Relaxed surfaces of Ba6Y2Ga4O15 (P2/c)

Miller indices refer to the conventional cell with roughly a = 8.1 Å, b = 6.0 Å, c = 18.7 Å, beta = 91.3°. A slab's termination, or an adsorbate's site, needn't be the most stable one. Unless it was free, the lattice is the bulk crystal's, which may come from another functional.

A (101) slab (24 Ba, 16 Ga, 60 O and 8 Y atoms), relaxed in r2SCAN:
108
Lattice="5.9724 0 0 0 20.2801 0 0 0 30.3827" pbc="T T F"
O 1.216 3.011 7.976
Ga 1.612 1.314 8.171
Ba 1.766 5.341 8.32
O 3.234 0.676 8.42
O 4.303 5.174 8.419
O 0.263 0.275 8.691
Ba 4.345 15.465 9.063
Y 4.493 19.345 9.217
Ba 4.823 2.748 9.314
O 1.721 15.168 9.475
O 5.744 8.01 9.643
O 4.387 12.703 9.588
Ba 1.301 12.79 9.719
O 5.813 17.603 9.721
O 2.971 17.804 9.683
Ga 1.395 8.626 9.855
O 2.768 7.534 9.964
Y 4.557 6.16 10.236
Ga 1.457 16.831 10.187
O 1.619 10.289 10.427
Ba 4.387 10.022 10.707
O 0.415 5 10.811
O 3.301 4.35 10.965
Ba 1.482 19.921 11.05
O 4.389 20.193 11.194
Ga 4.337 13.161 11.394
O 1.045 2.073 11.519
Ga 1.649 3.766 11.495
O 4.872 14.893 11.542
O 2.711 12.612 12.072
O 1.469 17.065 12.055
O 5.662 12.071 12.171
Ba 4.421 17.315 12.189
Ba 1.588 6.861 12.573
O 4.376 6.786 12.727
Y 1.48 10.863 12.757
Ga 4.49 0.175 13.025
O 3.175 9.467 13.092
Ba 4.682 4.21 13.249
O 0.157 9.161 13.243
O 1.69 4.248 13.328
Ba 1.016 14.471 13.302
O 0.083 19.592 13.512
O 3.087 19.381 13.638
Ga 4.54 8.322 13.719
O 4.373 1.719 14.012
Y 1.462 17.96 14.114
Ba 1.512 1.47 14.287
Ba 4.454 11.51 14.598
O 2.683 16.131 14.643
O 5.635 16.715 14.584
O 1.542 11.734 14.816
Ga 1.654 4.689 15.143
O 1.057 6.396 15.19
O 4.915 13.884 15.193
Ga 4.318 15.591 15.239
O 4.43 8.546 15.567
O 3.29 4.149 15.74
O 0.337 3.565 15.799
Ba 1.518 8.771 15.784
Ba 4.461 18.81 16.095
Y 4.51 2.32 16.269
O 1.6 18.561 16.371
O 2.885 0.899 16.744
Ga 1.433 11.959 16.664
O 5.89 0.688 16.871
Ba 4.956 5.809 17.08
O 5.815 11.119 17.14
O 4.283 16.032 17.055
Ba 1.29 16.07 17.133
O 2.797 10.813 17.291
Ga 1.482 20.106 17.357
Y 4.493 9.417 17.625
O 1.596 13.494 17.656
Ba 4.384 13.419 17.81
Ba 1.551 2.965 18.193
O 0.311 8.21 18.212
O 4.503 3.215 18.328
O 3.261 7.669 18.311
O 1.101 5.387 18.841
Ga 4.324 16.515 18.887
O 4.927 18.207 18.864
Ga 1.636 7.119 18.988
O 1.583 0.088 19.188
Ba 4.491 0.36 19.332
O 2.671 15.93 19.418
O 5.558 15.28 19.571
Ba 1.586 10.258 19.675
O 4.354 9.991 19.955
Y 1.415 14.12 20.147
Ga 4.515 3.449 20.196
O 3.205 12.747 20.418
Ga 4.577 11.655 20.528
O 3.002 2.476 20.699
O 0.159 2.677 20.662
Ba 4.671 7.49 20.663
O 0.228 12.27 20.74
O 1.585 7.577 20.794
O 4.251 5.112 20.907
Ba 1.15 17.532 21.068
Y 1.479 0.935 21.166
Ba 1.628 4.815 21.319
O 5.71 20.005 21.692
O 1.67 15.106 21.964
O 2.738 19.604 21.963
Ba 4.207 14.939 22.063
Ga 4.36 18.966 22.212
O 4.757 17.269 22.407

A (101) slab (24 Ba, 16 Ga, 60 O and 8 Y atoms), relaxed in r2SCAN:
108
Lattice="5.9724 0 0 0 20.2801 0 0 0 31.1304" pbc="T T F"
O 4.985 14.901 8.545
Ga 4.387 13.254 8.714
O 2.757 12.615 8.967
Ba 4.18 17.223 8.959
O 5.695 12.113 9.181
O 5.896 18.994 9.172
Ba 1.679 6.962 9.431
Y 1.489 10.887 9.601
O 1.52 4.334 9.823
Ba 4.709 4.18 9.932
O 4.276 6.687 9.898
O 4.391 1.699 10.031
O 0.196 9.141 10.079
O 3.049 9.394 10.097
Ga 4.8 20.208 10.099
Ba 1.021 14.325 10.322
O 3.147 19.341 10.428
Ga 4.552 8.36 10.553
Ba 1.805 1.615 10.734
Y 1.226 18.377 11.006
O 2.639 16.338 11.12
O 5.615 16.787 11.316
Ba 4.451 11.405 11.463
O 1.518 11.795 11.585
O 5.961 20.165 11.561
Ga 1.628 4.625 11.659
O 4.725 13.944 11.859
Ga 4.206 15.691 11.902
O 1.242 6.377 11.967
O 3.223 3.873 12.215
O 0.256 3.546 12.377
O 4.585 8.616 12.424
Ba 1.554 8.791 12.569
Y 4.554 2.26 13.128
Ba 4.33 18.848 13.101
O 1.571 18.589 13.284
Ga 1.463 11.958 13.442
O 2.799 0.931 13.455
Ba 4.895 5.9 13.526
O 4.048 16.093 13.724
Ba 1.224 16.134 13.803
O 5.852 11.138 13.903
O 2.862 10.87 14.017
O 5.801 0.812 14.192
Ga 1.417 20.166 14.244
O 1.601 13.55 14.345
Y 4.526 9.462 14.487
Ba 4.413 13.298 14.624
Ba 1.541 3.075 14.784
O 3.293 7.606 14.915
O 4.234 3.417 15.024
O 0.371 8.292 15.032
O 0.898 5.457 15.484
Ga 1.674 7.077 15.573
Ga 4.299 16.485 15.558
O 5.074 18.105 15.647
O 5.602 15.27 16.099
O 1.738 20.145 16.106
O 2.679 15.956 16.215
Ba 4.431 0.207 16.347
Ba 1.56 10.264 16.506
Y 1.446 14.1 16.643
O 4.371 10.012 16.785
O 0.171 2.47 16.939
Ga 4.555 3.396 16.886
O 3.11 12.692 17.114
O 0.12 12.424 17.227
Ba 4.749 7.428 17.327
O 1.925 7.469 17.406
Ba 1.078 17.662 17.604
O 3.174 2.351 17.676
Ga 4.509 11.604 17.688
O 4.401 4.973 17.847
Y 1.419 1.022 18.002
Ba 1.643 4.714 18.03
Ba 4.418 14.771 18.561
O 1.388 14.946 18.707
O 5.717 20.016 18.753
O 2.75 19.689 18.915
Ga 1.766 7.871 19.228
O 4.73 17.185 19.163
O 1.248 9.618 19.272
O 4.455 11.767 19.545
Ga 4.344 18.937 19.471
O 0.012 3.397 19.569
Ba 1.521 12.157 19.668
O 0.358 6.775 19.814
O 3.333 7.224 20.01
Y 4.746 5.185 20.124
Ba 4.167 1.667 20.396
Ga 1.42 15.202 20.577
O 2.826 4.221 20.703
Ba 4.951 9.237 20.809
Ga 1.172 3.354 21.031
O 2.924 14.168 21.034
O 1.581 1.583 21.1
O 5.776 14.421 21.051
O 1.696 16.875 21.232
Ba 1.264 19.382 21.199
O 4.452 19.228 21.308
Y 4.484 12.675 21.53
Ba 4.294 16.6 21.699
O 0.277 11.449 21.95
O 0.076 4.568 21.958
Ba 1.792 6.339 22.171
O 3.215 10.947 22.164
Ga 1.585 10.308 22.416
O 0.987 8.661 22.585

A (001) slab (12 Ba, 8 Ga, 30 O and 4 Y atoms), relaxed in r2SCAN with the first 28 atoms held:
54
Lattice="5.9724 0 0 0 7.9573 0 0 0 33.9108" pbc="T T F"
Ba 4.452 4.218 12.3
Ga 1.466 6.233 12.684
O 3.091 2.055 13.608
O 5.889 6.311 13.708
O 0.083 2.053 13.813
O 2.882 6.309 13.913
Ga 4.506 2.131 14.837
Ba 1.521 4.146 15.221
Ba 1.498 0.38 15.431
O 4.445 3.883 15.43
Y 4.49 6.162 15.419
O 4.38 0.541 15.777
O 0.305 6.121 16.773
O 1.002 2.607 17.137
O 3.246 5.88 17.284
Ga 1.636 6.238 18.075
O 1.803 0.102 18.379
Ba 4.653 0.102 18.379
Ba 4.948 4.08 18.379
Ga 1.636 1.923 18.683
O 3.246 2.281 19.474
O 1.002 5.554 19.621
O 0.305 2.04 19.985
O 4.38 7.62 20.981
Y 4.49 1.999 21.34
O 4.445 4.278 21.328
Ba 1.498 7.781 21.327
Ba 1.521 4.015 21.537
O 5.449 2.744 8.145
O 2.236 6.39 8.275
Ba 1.086 0.675 8.776
Ga 3.75 6.58 9.117
O 4.442 0.272 9.261
Ba 0.944 4.434 9.295
Ga 4.364 2.165 9.442
O 2.671 2.449 10.099
O 4.708 5.601 10.227
O 5.558 2.257 10.919
O 1.553 7.8 11.679
Ba 4.506 0.072 12.134
Y 1.475 2.153 12.063
O 1.495 4.477 12.074
Ga 4.5 6.023 21.907
O 2.816 1.852 22.764
O 0.152 6.093 22.825
O 5.816 1.914 23.146
O 3.123 6.072 23.197
Ga 1.466 1.935 24.073
Ba 4.379 3.973 24.42
Ba 4.365 0.044 24.59
O 1.623 3.712 24.657
Y 1.251 6.003 24.68
O 1.613 0.287 24.91
O 5.317 5.937 25.566

A (100) slab (24 Ba, 16 Ga, 60 O and 8 Y atoms), relaxed in r2SCAN with the first 46 atoms held:
108
Lattice="5.9724 0 0 0 18.4794 0 0 0 31.4977" pbc="T T F"
O 4.445 1.763 12.14
O 1.527 11.003 12.14
O 1.002 3.499 13.378
O 4.971 12.738 13.378
O 3.246 5.842 13.652
O 2.726 15.082 13.652
Ga 4.506 1.209 13.905
O 0.305 6.358 13.883
Y 4.49 7.713 13.894
Ga 1.466 10.449 13.905
O 5.667 15.598 13.883
Y 1.482 16.953 13.894
O 0.083 0.187 14.005
Ga 1.636 5.059 14.028
O 2.882 9.222 14.007
O 5.889 9.427 14.005
Ga 4.336 14.299 14.028
O 3.091 18.462 14.007
O 4.38 2.184 15.474
O 1.592 11.424 15.474
Ba 1.498 1.841 15.642
Ba 4.474 11.081 15.642
O 1.803 4.795 15.855
Ba 4.653 4.795 15.855
Ba 1.319 14.035 15.855
O 4.17 14.035 15.855
Ba 1.498 7.749 16.068
Ba 4.474 16.988 16.068
O 4.38 7.406 16.237
O 1.592 16.646 16.237
O 5.889 0.163 17.706
O 2.882 0.368 17.703
Ga 1.636 4.531 17.683
O 0.083 9.403 17.706
O 3.091 9.608 17.703
Ga 4.336 13.771 17.683
Y 4.49 1.877 17.817
O 0.305 3.232 17.828
Ga 4.506 8.381 17.806
Y 1.482 11.117 17.817
O 5.667 12.472 17.828
Ga 1.466 17.621 17.806
O 3.246 3.748 18.058
O 2.726 12.988 18.058
O 1.002 6.092 18.332
O 4.971 15.331 18.332
O 1.755 4.911 7.672
O 4.218 14.151 7.672
Ba 4.391 4.629 7.846
Ba 1.582 13.869 7.846
Ba 1.511 7.344 8.343
Ba 4.462 16.584 8.343
O 4.432 6.904 8.58
O 1.54 16.143 8.58
Ga 1.511 4.251 9.388
Ga 4.462 13.491 9.388
O 5.969 3.199 9.64
O 0.003 12.438 9.64
O 3.072 3.352 9.832
O 0.09 9.19 9.825
O 2.971 9.231 9.795
O 2.901 12.591 9.832
O 5.883 18.43 9.825
O 3.001 18.471 9.795
Ga 4.506 8.187 9.886
Ga 1.466 17.427 9.886
Y 4.458 1.622 10.004
Y 1.515 10.862 10.004
O 1.192 5.784 10.403
O 4.78 15.024 10.403
Ba 4.927 4.834 11.732
O 4.506 7.644 11.672
Ba 1.045 14.074 11.732
O 1.467 16.884 11.672
Ba 1.481 1.596 11.816
Ba 4.492 10.836 11.816
Ba 1.545 7.792 11.919
Ba 4.428 17.032 11.919
O 4.413 8.013 19.621
O 1.559 17.252 19.621
Ba 1.506 1.711 19.736
Ba 4.466 10.951 19.736
Ba 1.455 8.067 19.777
Ba 4.517 17.306 19.777
O 4.585 1.719 20.023
O 1.388 10.959 20.023
Ba 4.621 4.427 20.455
Ba 1.352 13.667 20.455
O 1.28 3.709 21.437
O 4.692 12.949 21.437
O 3.068 6.219 21.696
O 0.087 6.479 21.748
Y 4.43 7.943 21.748
O 2.904 15.459 21.696
O 5.886 15.718 21.748
Y 1.542 17.183 21.748
Ga 1.505 5.434 21.753
Ga 4.468 14.673 21.753
Ga 4.596 1.328 21.87
Ga 1.377 10.567 21.87
O 3.104 0.22 22.061
O 0.262 0.503 22.081
O 2.868 9.46 22.061
O 5.71 9.743 22.081
O 4.189 2.84 22.78
O 1.784 12.08 22.78
Ba 1.863 2.177 23.361
Ba 4.11 11.416 23.361

A (013) slab (36 Ba, 24 Ga, 90 O and 12 Y atoms), relaxed in r2SCAN:
162
Lattice="7.9573 0 0 -0.4069 25.7361 0 0 0 28.9113" pbc="T T F"
O 2.164 0.171 8.045
O 1.921 12.959 7.988
O 5.79 16.923 8.042
Ba 3.915 14.519 8.083
O 6.03 3.59 8.223
Ba 7.405 18.839 8.159
Ba 4.242 1.611 8.34
Ba 0.521 1.993 8.369
Ba 0.236 14.678 8.44
Ba 4.422 5.693 8.693
O 2.682 3.399 8.943
O 2.395 15.777 9.473
O 1.725 18.936 9.515
Ga 1.955 12.163 9.657
Ga 1.777 25.039 9.672
O 5.9 14.663 9.818
Ga 5.937 16.556 9.812
O 4.298 8.007 9.943
O 7.297 20.573 9.878
Ga 6.347 3.601 10.034
O 7.655 7.914 10.012
Y 1.873 8.228 10.116
O -0.175 16.927 10.061
Y 1.847 21.08 10.089
O 1.917 10.409 10.202
O 3.682 12.771 10.218
Ga 1.675 17.261 10.233
O 1.687 23.251 10.175
O 2.224 5.992 10.302
O 4.02 20.952 10.3
O 3.534 25.533 10.29
O 0.516 0.025 10.363
Ga 1.967 4.177 10.448
O 0.3 12.885 10.427
O 5.932 23.261 10.353
Y 5.798 25.357 10.436
O 5.987 1.851 10.533
O 0.19 3.633 10.476
Ga 6 8.576 10.479
Y 5.882 12.532 10.458
Ga 5.793 21.451 10.502
O 6.051 10.434 10.59
O 5.545 4.997 10.865
O 5.261 17.181 11.361
Ba 3.752 15.027 11.961
Ba 7.745 6.105 12.123
O 1.874 17.19 12.082
O 2.358 3.623 12.164
Ba 3.875 10.311 12.216
Ba 7.575 18.961 12.247
O 1.605 20.996 12.215
Ba 3.722 23.272 12.181
O 5.969 8.174 12.34
O 1.85 8.337 12.257
Ba -0.201 14.893 12.255
Ba 3.866 19.093 12.338
Ba 0.005 23.399 12.309
Ba 0.234 1.73 12.427
Ba 3.983 6.227 12.431
Ba 0.181 10.526 12.37
O 5.954 21.25 12.383
O 5.616 13.141 12.489
O 5.774 25.26 12.543
Ba 4.162 1.633 12.682
O 2.183 25.019 13.187
O 2.439 11.475 13.916
O 1.999 14.692 13.927
O 7.639 3.732 14.114
Ga 1.889 8.057 14.119
Ga 1.738 20.91 14.106
O 5.867 10.678 14.24
Ga 5.999 12.522 14.181
O -0.132 12.851 14.154
O 7.408 16.589 14.208
O 1.812 6.207 14.287
Y 2.002 4.017 14.392
O 4.313 4.014 14.369
O 4.074 16.81 14.448
Y 1.801 16.89 14.368
O 5.876 19.11 14.42
Ga 5.875 25.223 14.404
O 3.644 8.46 14.542
Y 5.955 8.457 14.519
Ga 1.676 12.987 14.507
O 1.674 19.1 14.492
Y 5.749 21.32 14.544
O 3.476 21.4 14.463
O 6.145 6.266 14.624
O 2.091 1.796 14.672
O 0.142 21.621 14.703
Ga 1.551 25.688 14.73
Ga 6.068 4.417 14.792
O 0.319 8.741 14.797
Ga 5.812 17.3 14.806
O -0.275 25.358 14.758
O 5.519 0.999 14.995
O 5.552 23.517 14.985
O 5.367 13.191 15.724
Ba 3.795 10.84 16.23
O 1.776 12.95 16.369
O 1.934 25.068 16.422
Ba 7.776 1.948 16.541
Ba 3.974 6.247 16.481
Ba 7.724 10.743 16.485
O 1.596 16.96 16.528
O 1.989 4.3 16.572
Ba 7.545 14.811 16.602
Ba 3.684 19.116 16.573
Ba 4.082 2.163 16.695
O 6.107 4.137 16.654
O 5.599 8.85 16.747
Ba 3.828 14.937 16.73
O 5.945 17.214 16.696
Ba -0.024 19.249 16.664
Ba -0.206 23.317 16.656
Ba 0.213 6.369 16.788
O 5.676 21.019 16.83
Ba 3.799 23.183 16.95
O 2.289 21.028 17.551
O 2.413 7.476 18.047
O 1.906 2.04 18.322
Ga 1.958 3.898 18.432
O 7.767 8.841 18.435
O 1.971 10.623 18.378
Ga 1.757 16.759 18.41
Ga 5.991 8.296 18.464
O 7.441 12.449 18.549
Y 1.752 12.853 18.476
O 7.25 25.324 18.484
Y 1.669 25.678 18.454
O 5.733 6.482 18.609
O 4.016 12.676 18.621
O 1.618 14.949 18.558
O 3.531 17.258 18.612
O 6.041 2.065 18.709
O 5.863 14.958 18.736
Ga 5.875 20.949 18.679
O 3.868 25.439 18.694
Y 6.085 4.245 18.795
Y 5.703 17.13 18.823
O 0.302 4.559 18.899
Ga 1.61 8.872 18.878
O -0.232 21.283 18.85
O 3.66 4.467 18.968
O 0.253 17.637 19.034
Ga 1.614 21.654 19.099
O 1.65 23.547 19.093
Ga 5.773 13.171 19.24
Ga 6.002 0.311 19.255
O 5.826 19.274 19.396
O 5.155 22.433 19.439
O 5.275 9.074 19.969
Ba 3.535 6.781 20.219
Ba 7.436 10.48 20.542
Ba 7.314 23.531 20.471
Ba 3.716 10.863 20.572
O 1.927 8.883 20.689
Ba 0.146 19.37 20.752
Ba 3.636 23.691 20.829
O 5.793 12.302 20.866
O 1.76 21.287 20.869
O 5.63 25.251 20.923
